Relaxed structures from a DFT study of interstitial Cr inside the layer in free-standing monolayer 2H-MoTe2

They can include metastable forms and reference structures, such as a clean host or a free molecule. Learned potentials proposed many of the starting structures, and made any amorphous part.

A slab (CrMo36Te72, charge -2, net moment 2 μB), relaxed in r2SCAN+rVV10:
109
Lattice="21.2375 0 0 -10.6187 18.3922 0 0 0 20" pbc="T T F"
Te 1.75 5.275 8.104
Te -6.936 14.216 8.131
Te 6.951 14.241 8.115
Te -5.126 17.275 8.11
Te 7.052 2.031 8.214
Te 14.14 2.043 8.221
Te -0.082 2.136 8.245
Te 10.607 2.054 8.205
Te 17.659 2.054 8.194
Te 5.275 5.102 8.211
Te 8.83 5.114 8.22
Te 12.376 5.122 8.206
Te 15.923 5.128 8.218
Te -1.776 5.186 8.2
Te -3.544 8.194 8.19
Te -0.02 8.234 8.197
Te 3.53 8.203 8.214
Te 7.069 8.178 8.202
Te 10.609 8.199 8.215
Te 14.148 8.184 8.208
Te -5.272 11.204 8.197
Te -1.752 11.239 8.192
Te 1.756 11.247 8.189
Te 5.271 11.225 8.198
Te 8.825 11.271 8.224
Te 12.399 11.272 8.219
Te -3.473 14.257 8.207
Te 0.01 14.291 8.192
Te 3.497 14.291 8.213
Te -8.652 17.235 8.173
Te 5.252 17.343 8.194
Te 8.745 17.348 8.237
Te -1.716 17.359 8.208
Te 1.759 17.365 8.191
Te 3.43 1.997 8.295
Te 10.592 14.386 8.306
Mo 10.64 0.006 10
Mo 17.548 0.035 10
Mo 1.485 0.819 10
Mo 5.285 3.064 10
Mo 8.827 3.054 10
Mo 12.362 3.081 10
Mo 15.911 3.078 10
Mo 19.34 3.178 10
Mo 1.654 3.438 10
Mo 7.044 6.137 10
Mo 10.609 6.144 10
Mo 14.141 6.145 10
Mo -3.54 6.192 10
Mo 0.028 6.221 10
Mo 3.505 6.156 10
Mo -5.298 9.186 10
Mo -1.787 9.224 10
Mo 1.747 9.233 10
Mo 5.303 9.199 10
Mo 8.823 9.203 10
Mo 12.391 9.216 10
Mo -6.992 12.248 10
Mo -3.504 12.222 10
Mo 3.502 12.24 10
Mo 0.004 12.259 10
Mo 6.99 12.273 10
Mo 10.614 12.274 10
Mo -8.576 15.159 10
Mo 8.548 15.198 10
Mo -5.223 15.287 10
Mo -1.728 15.305 10
Mo 1.736 15.329 10
Mo 5.273 15.282 10
Cr 10.625 16.95 10
Mo -6.754 18.156 10
Mo -3.494 18.356 10
Mo 3.496 18.362 10
Te 3.43 1.997 11.705
Te 10.592 14.386 11.694
Te 7.052 2.031 11.785
Te 14.14 2.043 11.779
Te -0.082 2.136 11.755
Te 10.607 2.054 11.795
Te 17.659 2.054 11.806
Te 5.275 5.102 11.789
Te 8.83 5.114 11.78
Te 12.376 5.122 11.794
Te 15.923 5.128 11.782
Te -1.776 5.186 11.8
Te -3.544 8.194 11.81
Te -0.02 8.234 11.802
Te 3.53 8.203 11.786
Te 7.069 8.178 11.798
Te 10.609 8.199 11.785
Te 14.149 8.184 11.792
Te -5.272 11.204 11.803
Te -1.752 11.239 11.808
Te 1.756 11.247 11.811
Te 5.271 11.225 11.802
Te 8.825 11.271 11.777
Te 12.399 11.272 11.781
Te -3.473 14.257 11.793
Te 0.01 14.291 11.808
Te 3.497 14.291 11.787
Te -8.652 17.236 11.828
Te 5.252 17.343 11.806
Te 8.745 17.348 11.764
Te -1.716 17.359 11.792
Te 1.759 17.365 11.809
Te 1.75 5.276 11.896
Te -6.936 14.216 11.87
Te 6.951 14.241 11.885
Te -5.126 17.275 11.89

A slab (CrMo36Te72, charge -2, net moment 4 μB), relaxed in r2SCAN+rVV10:
109
Lattice="21.2375 0 0 -10.6187 18.3922 0 0 0 20" pbc="T T F"
Te 1.759 5.298 8.099
Te -6.94 14.213 8.122
Te 6.941 14.227 8.112
Te -5.161 17.285 8.105
Te 7.054 2.032 8.207
Te 14.157 2.041 8.223
Te 17.698 2.042 8.206
Te 10.613 2.054 8.205
Te -0.029 2.168 8.195
Te 5.28 5.108 8.208
Te 8.832 5.112 8.221
Te 12.383 5.117 8.206
Te 15.932 5.119 8.214
Te -1.767 5.185 8.207
Te -3.541 8.192 8.191
Te -0.02 8.242 8.195
Te 3.533 8.212 8.212
Te 7.07 8.178 8.201
Te 10.612 8.194 8.215
Te 14.153 8.177 8.207
Te -5.272 11.201 8.196
Te -1.756 11.245 8.191
Te 5.265 11.223 8.194
Te 1.75 11.252 8.19
Te 8.821 11.263 8.221
Te 12.402 11.266 8.22
Te -3.487 14.266 8.211
Te 0 14.298 8.192
Te 3.49 14.292 8.212
Te -8.719 17.239 8.178
Te 5.251 17.337 8.191
Te 8.726 17.315 8.216
Te -1.732 17.368 8.211
Te 1.756 17.368 8.192
Te 3.417 2.022 8.322
Te 10.594 14.371 8.307
Mo 10.636 0.009 10
Mo 17.554 0.012 10
Mo 1.474 0.833 10
Mo 8.83 3.049 10
Mo 5.307 3.073 10
Mo 12.372 3.077 10
Mo 15.936 3.074 10
Mo 19.404 3.168 10
Mo 1.668 3.476 10
Mo 7.046 6.141 10
Mo 10.614 6.14 10
Mo 14.151 6.137 10
Mo -3.539 6.187 10
Mo 0.03 6.231 10
Mo 3.512 6.169 10
Mo -5.297 9.182 10
Mo -1.785 9.228 10
Mo 1.746 9.237 10
Mo 5.305 9.203 10
Mo 8.825 9.199 10
Mo 12.396 9.208 10
Mo -3.509 12.224 10
Mo 3.499 12.24 9.999
Mo -6.988 12.25 10
Mo -0.002 12.266 10
Mo 6.983 12.262 9.999
Mo 10.61 12.259 10
Mo -8.561 15.148 10
Mo 8.537 15.176 10
Mo -5.25 15.289 10
Mo -1.739 15.314 10
Mo 1.73 15.332 9.999
Mo 5.268 15.279 9.999
Cr 10.587 16.855 10
Mo -6.769 18.157 10
Mo -3.515 18.366 10
Mo 3.501 18.36 9.999
Te 3.417 2.023 11.678
Te 10.593 14.371 11.692
Te 7.055 2.032 11.792
Te 14.157 2.041 11.776
Te 17.698 2.041 11.794
Te 10.613 2.054 11.795
Te -0.028 2.168 11.805
Te 5.28 5.108 11.792
Te 8.833 5.112 11.778
Te 12.383 5.117 11.793
Te 15.932 5.119 11.785
Te -1.767 5.185 11.793
Te -3.541 8.192 11.809
Te -0.02 8.242 11.805
Te 3.533 8.213 11.787
Te 7.07 8.179 11.798
Te 10.612 8.194 11.785
Te 14.153 8.177 11.792
Te -5.272 11.201 11.804
Te -1.756 11.245 11.808
Te 5.265 11.224 11.805
Te 1.751 11.252 11.81
Te 8.821 11.264 11.778
Te 12.402 11.266 11.779
Te -3.487 14.266 11.789
Te 0 14.298 11.807
Te 3.49 14.292 11.787
Te -8.719 17.239 11.822
Te 5.251 17.337 11.808
Te 8.725 17.314 11.783
Te -1.732 17.368 11.789
Te 1.756 17.368 11.807
Te 1.759 5.298 11.901
Te -6.94 14.213 11.878
Te 6.941 14.227 11.887
Te -5.161 17.285 11.895

A slab (CrMo36Te72, charge -2, net moment 6 μB), relaxed in r2SCAN+rVV10:
109
Lattice="21.2375 0 0 -10.6187 18.3922 0 0 0 20" pbc="T T F"
Te -1.76 5.235 8.147
Te 1.763 5.316 8.101
Te -6.943 14.216 8.119
Te 6.936 14.225 8.113
Te -5.161 17.282 8.109
Te 5.211 17.309 8.149
Te 7.056 2.028 8.212
Te 14.168 2.035 8.215
Te 10.616 2.053 8.204
Te -0.015 2.201 8.193
Te 5.275 5.113 8.214
Te 8.833 5.109 8.221
Te 12.391 5.111 8.213
Te 15.943 5.109 8.212
Te -3.544 8.193 8.203
Te 3.538 8.226 8.204
Te 7.073 8.178 8.202
Te 10.613 8.189 8.216
Te 14.153 8.172 8.202
Te -0.013 8.252 8.201
Te -5.278 11.204 8.199
Te -1.759 11.248 8.189
Te 5.267 11.224 8.196
Te 1.748 11.256 8.188
Te 8.822 11.263 8.222
Te 12.402 11.259 8.22
Te -3.487 14.267 8.212
Te -0.001 14.297 8.19
Te 3.485 14.283 8.211
Te -8.718 17.244 8.184
Te 8.708 17.304 8.218
Te -1.732 17.365 8.207
Te 1.751 17.368 8.2
Te 3.42 2.025 8.318
Te 17.757 2.021 8.273
Te 10.596 14.366 8.308
Mo 10.628 0.012 10
Mo 1.468 0.855 10
Mo 8.836 3.049 10
Mo 5.306 3.071 10
Mo 12.385 3.061 10
Mo 15.925 3.075 10
Mo -1.761 3.311 10
Mo 1.695 3.494 10
Mo 7.05 6.142 10
Mo 10.615 6.136 10
Mo 14.167 6.137 10
Mo -3.52 6.166 10
Mo 0.009 6.23 10
Mo 3.505 6.199 10
Mo -1.783 9.238 10
Mo 1.76 9.247 10
Mo 5.306 9.205 10
Mo 8.827 9.2 10
Mo 12.4 9.199 10
Mo 15.927 9.183 10
Mo -3.511 12.224 10
Mo 3.497 12.237 10
Mo -6.999 12.253 10
Mo -0.006 12.267 10
Mo 6.984 12.263 10
Mo 10.613 12.253 10
Mo -8.562 15.149 10
Mo 8.536 15.164 10.001
Mo -5.252 15.285 10
Mo -1.734 15.316 10
Mo 1.729 15.324 10
Mo 5.255 15.281 10
Cr 10.578 16.871 10.001
Mo -6.772 18.168 10
Mo 6.867 18.291 10
Mo -3.51 18.352 10
Mo 3.512 18.361 10
Te 3.42 2.024 11.681
Te 17.757 2.021 11.727
Te 10.596 14.366 11.693
Te 7.056 2.028 11.788
Te 14.168 2.035 11.785
Te 10.616 2.053 11.796
Te -0.015 2.2 11.806
Te 5.275 5.113 11.786
Te 8.833 5.109 11.779
Te 12.391 5.111 11.787
Te 15.943 5.109 11.789
Te -3.544 8.193 11.798
Te 3.538 8.226 11.796
Te 7.073 8.178 11.798
Te 10.613 8.189 11.785
Te 14.153 8.172 11.798
Te -0.013 8.252 11.799
Te -5.278 11.204 11.801
Te -1.759 11.248 11.812
Te 5.267 11.224 11.805
Te 1.748 11.256 11.812
Te 8.822 11.262 11.779
Te 12.402 11.259 11.781
Te -3.487 14.267 11.788
Te -0.001 14.297 11.81
Te 3.485 14.283 11.789
Te -8.717 17.245 11.816
Te 8.708 17.303 11.783
Te -1.732 17.365 11.793
Te 1.751 17.368 11.8
Te -1.76 5.235 11.853
Te 1.763 5.316 11.899
Te -6.943 14.217 11.881
Te 6.936 14.225 11.888
Te -5.161 17.283 11.89
Te 5.211 17.309 11.851

A slab (CrMo36Te72, charge -2, net moment 4 μB), relaxed in r2SCAN+rVV10:
109
Lattice="21.2375 0 0 -10.6187 18.3922 0 0 0 20" pbc="T T F"
Te -1.765 5.307 8.086
Te -8.703 17.281 8.089
Te 5.17 17.279 8.088
Te 3.554 2.006 8.221
Te 7.09 2.038 8.204
Te 10.616 2.037 8.204
Te 14.152 2.002 8.223
Te 1.751 5.146 8.219
Te 5.3 5.099 8.219
Te 8.854 5.104 8.213
Te 12.408 5.099 8.219
Te 15.957 5.148 8.219
Te -3.542 8.249 8.207
Te 0.012 8.248 8.208
Te 3.547 8.187 8.204
Te 7.084 8.168 8.209
Te 10.624 8.168 8.209
Te 14.161 8.187 8.204
Te 5.31 11.232 8.203
Te 8.854 11.241 8.219
Te 12.397 11.232 8.203
Te -5.299 11.256 8.198
Te -1.766 11.275 8.197
Te 1.768 11.255 8.199
Te -7.044 14.278 8.215
Te -3.522 14.303 8.198
Te -0.011 14.302 8.198
Te 3.512 14.277 8.216
Te 7.063 14.297 8.206
Te 10.643 14.297 8.205
Te -5.254 17.349 8.2
Te 1.72 17.347 8.199
Te -1.766 17.361 8.2
Te 0.007 2.063 8.281
Te 17.698 2.063 8.281
Te 8.852 17.359 8.283
Cr 19.469 1.032 10
Mo 5.33 3.042 10.001
Mo 12.375 3.042 10
Mo 1.834 3.107 10
Mo 8.853 3.056 10.001
Mo 15.871 3.11 9.999
Mo -1.765 3.5 9.999
Mo 7.079 6.126 10.001
Mo 10.629 6.125 10.001
Mo -3.483 6.227 10
Mo -0.044 6.224 10
Mo 3.537 6.159 10.001
Mo 14.171 6.161 10
Mo -5.321 9.236 10.001
Mo 1.791 9.236 10.001
Mo 5.316 9.198 10.001
Mo 8.854 9.189 10.001
Mo 12.392 9.198 10.001
Mo -1.766 9.264 10.001
Mo -7.065 12.239 10.001
Mo 3.534 12.238 10.001
Mo -3.531 12.276 10.001
Mo 0 12.275 10.001
Mo 7.062 12.257 10.001
Mo 10.645 12.258 10
Mo 8.853 15.248 10
Mo -8.801 15.323 10
Mo -5.267 15.315 10.001
Mo -1.766 15.322 10.001
Mo 1.734 15.314 10.001
Mo 5.27 15.322 10
Mo -10.265 18.197 9.999
Mo 6.73 18.194 9.999
Mo -7.033 18.296 10
Mo 3.5 18.289 10
Mo -3.51 18.385 10.001
Mo -0.021 18.385 10.001
Te 0.007 2.062 11.718
Te 17.698 2.062 11.718
Te 8.852 17.359 11.715
Te 3.554 2.006 11.779
Te 7.09 2.038 11.798
Te 10.617 2.038 11.798
Te 14.152 2.002 11.777
Te 1.751 5.146 11.781
Te 5.3 5.1 11.782
Te 8.854 5.105 11.789
Te 12.408 5.099 11.782
Te 15.957 5.147 11.781
Te -3.542 8.249 11.794
Te 0.012 8.248 11.793
Te 3.547 8.187 11.797
Te 7.084 8.168 11.792
Te 10.624 8.168 11.792
Te 14.16 8.187 11.797
Te 5.31 11.232 11.799
Te 8.854 11.241 11.782
Te 12.397 11.233 11.798
Te -5.3 11.256 11.803
Te -1.766 11.275 11.805
Te 1.768 11.255 11.804
Te -7.045 14.278 11.786
Te -3.522 14.303 11.805
Te -0.01 14.302 11.805
Te 3.513 14.277 11.786
Te 7.063 14.297 11.794
Te 10.643 14.297 11.794
Te -5.254 17.349 11.801
Te 1.721 17.347 11.802
Te -1.766 17.361 11.802
Te -1.765 5.306 11.914
Te -8.704 17.281 11.911
Te 5.171 17.28 11.912

A slab (CrMo36Te72, charge -2, net moment 4 μB), relaxed in HSE06:
109
Lattice="21.0747 0 0 -10.5374 18.2512 0 0 0 20" pbc="T T F"
Te -1.756 5.288 8.096
Te -8.638 17.136 8.094
Te 5.125 17.136 8.095
Te 3.532 1.963 8.237
Te 7.034 2.01 8.204
Te 10.529 2.01 8.205
Te 14.031 1.963 8.238
Te 5.25 5.047 8.225
Te 12.312 5.047 8.226
Te 1.725 5.116 8.233
Te 8.781 5.05 8.222
Te 15.837 5.117 8.233
Te 3.515 8.121 8.211
Te 7.023 8.089 8.215
Te 10.539 8.09 8.215
Te 14.047 8.121 8.212
Te -3.518 8.203 8.205
Te 0.006 8.203 8.205
Te 5.264 11.134 8.205
Te 8.781 11.138 8.232
Te 12.298 11.134 8.205
Te -5.265 11.167 8.203
Te -1.756 11.195 8.203
Te 1.752 11.167 8.203
Te -6.997 14.162 8.231
Te -3.498 14.186 8.198
Te -0.014 14.186 8.198
Te 3.484 14.162 8.231
Te 7.005 14.167 8.206
Te 10.557 14.167 8.207
Te -5.207 17.197 8.194
Te -1.756 17.219 8.214
Te 1.695 17.197 8.194
Te 0.017 2.062 8.286
Te 17.545 2.062 8.286
Te 8.781 17.197 8.301
Cr 19.318 1.026 9.997
Mo 5.297 3.004 10
Mo 8.781 3.013 10
Mo 12.266 3.004 10
Mo 1.833 3.085 10
Mo 15.729 3.086 10
Mo -1.756 3.493 10
Mo 3.508 6.112 10
Mo 7.017 6.065 10
Mo 10.545 6.065 10
Mo 14.055 6.113 10
Mo -3.453 6.214 10
Mo -0.06 6.214 10
Mo 5.274 9.121 10
Mo 8.781 9.096 10
Mo 12.288 9.121 10
Mo -5.283 9.166 10
Mo -1.756 9.205 10
Mo 1.77 9.166 10
Mo 3.506 12.132 10
Mo 14.056 12.132 10
Mo -3.511 12.184 10
Mo -0.002 12.184 10
Mo 6.995 12.153 10
Mo 10.567 12.153 10
Mo 8.781 15.089 10
Mo -8.757 15.193 10
Mo -5.219 15.192 10
Mo -1.756 15.186 10
Mo 1.706 15.192 10
Mo 5.245 15.192 10
Mo -10.172 18.063 10
Mo -6.963 18.108 10
Mo 3.451 18.108 10
Mo 6.659 18.062 10
Mo -3.496 18.237 10
Mo -0.016 18.237 10
Te 0.016 2.061 11.713
Te 17.546 2.061 11.713
Te 8.781 17.198 11.698
Te 3.532 1.963 11.762
Te 7.033 2.01 11.795
Te 10.529 2.01 11.795
Te 14.031 1.963 11.762
Te 5.25 5.047 11.774
Te 12.312 5.047 11.775
Te 1.725 5.116 11.767
Te 8.781 5.05 11.778
Te 15.837 5.117 11.768
Te 3.515 8.121 11.788
Te 7.023 8.089 11.785
Te 10.539 8.09 11.785
Te 14.047 8.121 11.789
Te -3.518 8.203 11.795
Te 0.006 8.203 11.795
Te 5.264 11.134 11.795
Te 8.781 11.138 11.767
Te 12.298 11.134 11.795
Te -5.265 11.167 11.797
Te -1.756 11.195 11.797
Te 1.752 11.167 11.796
Te -6.997 14.162 11.769
Te -3.498 14.186 11.802
Te -0.015 14.186 11.802
Te 3.484 14.162 11.769
Te 7.005 14.167 11.794
Te 10.557 14.167 11.793
Te -5.207 17.197 11.806
Te -1.756 17.219 11.785
Te 1.694 17.197 11.806
Te -1.756 5.288 11.904
Te -8.637 17.136 11.906
Te 5.125 17.136 11.906

A slab (CrMo36Te72, charge -2, net moment 2 μB), relaxed in HSE06:
109
Lattice="21.0747 0 0 -10.5374 18.2512 0 0 0 20" pbc="T T F"
Te 1.749 5.25 8.111
Te -6.87 14.102 8.139
Te 6.889 14.111 8.125
Te -5.072 17.136 8.118
Te 7.016 2.014 8.222
Te 10.539 2.035 8.211
Te 14.041 2.018 8.227
Te 17.546 2.02 8.228
Te 5.248 5.067 8.217
Te 8.776 5.073 8.227
Te 12.295 5.077 8.215
Te 15.815 5.08 8.225
Te -1.751 5.167 8.19
Te -3.511 8.131 8.199
Te 3.511 8.142 8.221
Te 7.023 8.112 8.208
Te 10.538 8.13 8.221
Te 14.05 8.114 8.214
Te -0.012 8.176 8.203
Te -5.223 11.113 8.202
Te 5.226 11.128 8.198
Te -1.734 11.15 8.199
Te 1.743 11.157 8.195
Te 8.755 11.173 8.234
Te 12.317 11.175 8.228
Te -3.437 14.143 8.212
Te 0.013 14.177 8.198
Te 3.468 14.17 8.221
Te -8.576 17.101 8.193
Te -1.694 17.222 8.215
Te 1.746 17.226 8.199
Te 5.189 17.189 8.181
Te 8.632 17.17 8.214
Te 3.43 1.99 8.299
Te -0.061 2.138 8.258
Te 10.517 14.248 8.309
Mo 10.565 0.005 10
Mo 1.511 0.841 10
Mo 5.269 3.047 10
Mo 8.775 3.028 10
Mo 12.278 3.049 10
Mo 15.79 3.05 10
Mo -1.849 3.202 10
Mo 1.667 3.431 10
Mo -3.501 6.143 10
Mo 3.494 6.114 10
Mo 7.001 6.089 10
Mo 10.54 6.094 10
Mo 14.049 6.092 10
Mo 0.035 6.182 10
Mo -5.253 9.113 10
Mo 5.27 9.126 10
Mo 8.763 9.12 10
Mo 12.307 9.134 10
Mo -1.766 9.152 10
Mo 1.739 9.163 10
Mo -6.924 12.148 10
Mo -3.472 12.125 10
Mo 3.476 12.132 10
Mo 0.008 12.163 10
Mo 6.921 12.158 10
Mo 10.539 12.158 10
Mo -8.506 15.023 10
Mo 8.485 15.043 10
Mo -5.166 15.165 10
Mo -1.708 15.184 10
Mo 1.722 15.205 10
Mo 5.224 15.16 10
Cr 10.508 16.886 10
Mo -6.68 18.019 10
Mo -3.454 18.214 10
Mo 3.47 18.212 10
Mo 6.837 18.22 10
Te 3.429 1.99 11.7
Te -0.061 2.137 11.742
Te 10.517 14.248 11.691
Te 7.016 2.014 11.778
Te 10.539 2.035 11.79
Te 14.042 2.018 11.773
Te 17.546 2.02 11.772
Te 5.248 5.067 11.783
Te 8.776 5.073 11.773
Te 12.295 5.077 11.785
Te 15.815 5.08 11.775
Te -1.751 5.167 11.81
Te -3.511 8.131 11.801
Te 3.511 8.142 11.779
Te 7.023 8.112 11.792
Te 10.538 8.13 11.779
Te 14.05 8.114 11.787
Te -0.012 8.176 11.797
Te -5.223 11.113 11.798
Te 5.227 11.128 11.802
Te -1.734 11.15 11.801
Te 1.743 11.157 11.806
Te 8.755 11.173 11.767
Te 12.316 11.175 11.772
Te -3.437 14.143 11.788
Te 0.013 14.177 11.803
Te 3.468 14.17 11.779
Te -8.576 17.102 11.806
Te -1.694 17.222 11.786
Te 1.746 17.226 11.802
Te 5.189 17.189 11.82
Te 8.633 17.17 11.786
Te 1.749 5.249 11.889
Te -6.87 14.102 11.861
Te 6.889 14.111 11.875
Te -5.072 17.136 11.882

A slab (CrMo36Te72, charge -2, net moment 6 μB), relaxed in HSE06:
109
Lattice="21.0747 0 0 -10.5374 18.2512 0 0 0 20" pbc="T T F"
Te 1.759 5.282 8.11
Te -6.876 14.099 8.128
Te 6.871 14.102 8.122
Te -5.109 17.147 8.117
Te 5.151 17.162 8.145
Te 7.017 2.016 8.216
Te 10.542 2.034 8.209
Te 14.062 2.011 8.224
Te 0 2.188 8.206
Te 5.253 5.076 8.216
Te 8.779 5.07 8.227
Te 12.306 5.068 8.221
Te 15.831 5.064 8.218
Te -1.736 5.201 8.151
Te -3.511 8.128 8.209
Te 7.027 8.112 8.208
Te 10.542 8.123 8.221
Te 14.054 8.103 8.209
Te -0.008 8.192 8.202
Te 3.516 8.157 8.215
Te -5.228 11.111 8.204
Te 5.222 11.127 8.197
Te -1.742 11.158 8.196
Te 1.734 11.164 8.194
Te 8.752 11.168 8.234
Te 12.319 11.162 8.227
Te -3.453 14.151 8.216
Te -0.002 14.182 8.196
Te 3.452 14.162 8.219
Te -8.63 17.105 8.19
Te 8.608 17.147 8.224
Te -1.716 17.229 8.215
Te 1.731 17.227 8.205
Te 3.414 2.022 8.328
Te 17.626 1.996 8.286
Te 10.519 14.235 8.312
Mo 10.548 0.009 10
Mo 1.482 0.86 10
Mo 8.779 3.025 10
Mo 12.294 3.033 10
Mo 15.803 3.048 10
Mo 5.289 3.058 10
Mo -1.743 3.299 10
Mo 1.691 3.475 10
Mo -3.487 6.12 10
Mo 3.502 6.14 10
Mo 7.007 6.092 10
Mo 10.545 6.087 10
Mo 14.071 6.085 10
Mo 0.023 6.199 10
Mo 5.272 9.129 10
Mo 8.768 9.117 10
Mo 12.316 9.12 10
Mo 15.812 9.109 10
Mo -1.761 9.163 10
Mo 1.744 9.172 10
Mo -3.478 12.127 10
Mo 3.469 12.131 10
Mo 10.542 12.142 10
Mo -6.93 12.151 10
Mo -0.004 12.169 10
Mo 6.914 12.155 10
Mo -8.487 15.014 10
Mo 8.467 15.017 10
Mo -5.195 15.164 10
Mo -1.721 15.191 10
Mo 1.711 15.2 10
Mo 5.202 15.154 10
Cr 10.488 16.798 9.999
Mo -6.706 18.027 10
Mo 6.774 18.135 10
Mo -3.476 18.222 10
Mo 3.474 18.209 10
Te 3.414 2.021 11.672
Te 17.626 1.996 11.713
Te 10.519 14.235 11.687
Te 7.017 2.016 11.784
Te 10.543 2.034 11.791
Te 14.062 2.011 11.776
Te 0 2.188 11.793
Te 5.253 5.076 11.785
Te 8.779 5.07 11.773
Te 12.307 5.068 11.779
Te 15.831 5.064 11.782
Te -1.736 5.2 11.849
Te -3.511 8.128 11.791
Te 7.027 8.112 11.792
Te 10.542 8.123 11.779
Te 14.054 8.103 11.791
Te -0.008 8.192 11.798
Te 3.516 8.158 11.785
Te -5.228 11.111 11.796
Te 5.222 11.127 11.803
Te -1.742 11.158 11.804
Te 1.734 11.164 11.806
Te 8.752 11.168 11.766
Te 12.319 11.162 11.773
Te -3.453 14.151 11.784
Te -0.002 14.182 11.804
Te 3.452 14.162 11.781
Te -8.63 17.105 11.809
Te 8.608 17.148 11.775
Te -1.716 17.229 11.785
Te 1.732 17.227 11.795
Te 1.759 5.282 11.89
Te -6.877 14.1 11.872
Te 6.871 14.102 11.878
Te -5.11 17.147 11.882
Te 5.151 17.162 11.855

A slab (CrMo36Te72, charge -2), relaxed in HSE06:
109
Lattice="21.0747 0 0 -10.5374 18.2512 0 0 0 20" pbc="T T F"
Te 1.756 5.264 8.115
Te -6.88 14.085 8.135
Te 6.898 14.122 8.122
Te -5.061 17.087 8.108
Te 10.517 2.021 8.208
Te 14.032 2.016 8.222
Te 17.547 2.031 8.23
Te 5.233 5.145 8.175
Te 8.746 5.057 8.227
Te 12.273 5.061 8.221
Te 15.804 5.078 8.229
Te -1.756 5.172 8.182
Te -3.52 8.13 8.199
Te 7.027 8.128 8.212
Te 10.527 8.113 8.222
Te 14.037 8.101 8.21
Te -0.011 8.179 8.212
Te 3.51 8.179 8.21
Te -5.244 11.107 8.215
Te -1.735 11.145 8.197
Te 1.752 11.169 8.195
Te 5.249 11.15 8.212
Te 8.773 11.172 8.214
Te 12.294 11.155 8.217
Te -3.424 14.126 8.216
Te 0.025 14.167 8.196
Te 3.471 14.177 8.207
Te -8.555 17.113 8.171
Te -1.677 17.192 8.189
Te 1.742 17.223 8.205
Te 5.187 17.19 8.191
Te 8.645 17.196 8.221
Te 3.459 1.981 8.314
Te 6.965 1.977 8.283
Te -0.035 2.15 8.274
Te 10.522 14.267 8.32
Mo 1.544 0.837 10
Mo 8.776 3.021 10
Mo 12.267 3.027 10
Mo 15.779 3.046 10
Mo -1.846 3.222 10
Mo 5.237 3.207 10.001
Mo 1.708 3.444 10
Mo -3.505 6.143 10
Mo 6.986 6.11 10
Mo 10.512 6.082 10
Mo 14.031 6.087 10
Mo 0.024 6.175 10
Mo 3.484 6.173 10
Mo 5.272 9.144 10
Mo 8.771 9.144 10
Mo 12.296 9.126 10
Mo 15.803 9.099 10
Mo -1.775 9.153 10
Mo 1.75 9.182 10
Mo -6.984 12.132 10
Mo -3.472 12.115 10
Mo 10.533 12.147 10
Mo 0.011 12.159 10
Mo 3.485 12.161 10
Mo 6.988 12.167 10
Mo -8.486 15.048 10
Mo -5.173 15.122 10
Mo 5.221 15.146 10
Mo 8.468 15.083 10
Mo -1.683 15.177 10
Mo 1.736 15.195 10
Cr 10.542 16.881 10
Mo -6.66 17.941 10
Mo -3.438 18.081 10
Mo 0.011 18.243 10
Mo 3.467 18.217 10
Mo 6.851 18.229 10
Te 3.459 1.981 11.687
Te 6.965 1.977 11.718
Te -0.035 2.15 11.726
Te 10.522 14.267 11.681
Te 10.517 2.021 11.793
Te 14.032 2.016 11.778
Te 17.547 2.032 11.771
Te 5.233 5.145 11.826
Te 8.746 5.057 11.774
Te 12.273 5.061 11.779
Te 15.804 5.078 11.772
Te -1.756 5.172 11.818
Te -3.52 8.13 11.801
Te 7.027 8.128 11.789
Te 10.527 8.113 11.779
Te 14.037 8.101 11.791
Te -0.011 8.179 11.788
Te 3.51 8.179 11.791
Te -5.244 11.107 11.786
Te -1.735 11.145 11.803
Te 1.752 11.169 11.806
Te 5.249 11.15 11.789
Te 8.773 11.172 11.787
Te 12.294 11.155 11.783
Te -3.424 14.126 11.784
Te 0.025 14.167 11.805
Te 3.471 14.177 11.794
Te -8.555 17.113 11.829
Te -1.677 17.192 11.812
Te 1.742 17.223 11.796
Te 5.187 17.19 11.81
Te 8.646 17.196 11.78
Te 1.756 5.264 11.886
Te -6.88 14.085 11.865
Te 6.898 14.122 11.879
Te -5.061 17.087 11.892
